Relaxed structures: In0.375Ga0.625As/In0.3125Al0.6875As on In0.375Al0.625As(001)

Each layer is strained to the substrate's lattice, and an alloy is one quasirandom cell.

A superlattice of the two layers (Al15As48Ga15In18), relaxed in r2SCAN:
96
Lattice="8.235 0 0 0 8.235 0 0 0 34.7113" pbc="T T T"
Ga 0.02 4.179 0.701
Ga 4.098 4.17 0.712
In 0.018 8.181 0.717
Ga 4.096 8.174 0.725
As 2.059 4.229 2.098
As 6.176 4.209 2.054
As 2.165 8.12 2.21
As 6.069 8.134 2.166
In 2.098 2.093 3.601
In 6.136 2.091 3.589
Ga 2.093 6.135 3.626
Ga 6.138 6.133 3.585
As 8.224 6.168 4.929
As 8.231 2.05 5.098
As 4.126 6.067 5.052
As 4.121 2.165 5.22
Ga 4.12 4.156 6.609
In 8.23 4.154 6.596
In 4.121 8.195 6.603
In 8.23 8.184 6.599
As 2.159 4.136 8.081
As 6.074 4.135 8.086
As 2.058 8.227 8.191
As 6.176 8.228 8.197
Ga 2.092 2.096 9.5
Ga 6.142 2.096 9.501
Ga 2.091 6.149 9.495
Ga 6.143 6.149 9.495
As 8.233 2.165 10.836
As 8.234 6.082 10.792
As 4.119 2.057 10.939
As 4.118 6.176 10.894
Ga 4.119 4.147 12.28
Ga 8.231 4.153 12.273
Ga 4.119 8.201 12.3
In 8.231 8.215 12.297
As 2.06 4.196 13.637
As 6.173 4.2 13.653
As 6.067 8.147 13.772
As 2.166 8.151 13.757
Ga 2.094 6.133 15.139
In 2.101 2.096 15.19
In 6.132 2.095 15.204
Ga 6.135 6.133 15.171
As 0.017 6.165 16.471
As 4.092 6.05 16.604
As 0.006 2.056 16.7
As 4.109 2.173 16.835
In 0.028 4.179 18.175
Al 4.09 4.174 18.21
In 0.032 8.162 18.161
In 4.088 8.17 18.166
As 6.087 4.242 19.622
As 2.147 4.143 19.737
As 6.18 8.12 19.696
As 2.058 8.218 19.81
Al 2.071 2.075 21.123
In 6.165 2.08 21.1
Al 6.165 6.163 21.118
Al 2.071 6.165 21.154
As 4.139 6.177 22.516
As 8.215 6.165 22.497
As 0.091 2.067 22.587
As 4.025 2.06 22.606
Al 4.124 4.145 23.912
Al 8.229 4.142 23.911
Al 4.123 8.209 23.915
Al 8.229 8.207 23.913
As 2.06 4.226 25.232
As 6.165 0.002 25.321
As 6.176 4.115 25.301
As 2.068 8.129 25.252
In 2.079 2.071 26.702
Al 6.161 2.071 26.706
Al 2.073 6.165 26.701
Al 6.162 6.164 26.698
As 0.01 6.176 28.019
As 8.137 2.055 28.128
As 4.107 6.086 28.093
As 4.22 2.147 28.203
Al 4.12 4.147 29.615
In 4.116 8.204 29.648
In 0.009 4.149 29.656
In 0.009 8.2 29.661
As 2.184 4.109 31.143
As 6.06 4.228 31.089
As 6.176 8.134 31.221
As 2.066 0.014 31.274
Al 2.099 2.097 32.601
In 6.143 2.101 32.608
Al 2.093 6.143 32.55
Al 6.143 6.14 32.589
As 0.01 6.07 33.866
As 0.103 2.168 34.024
As 4.107 6.173 33.978
As 4.019 2.056 34.137
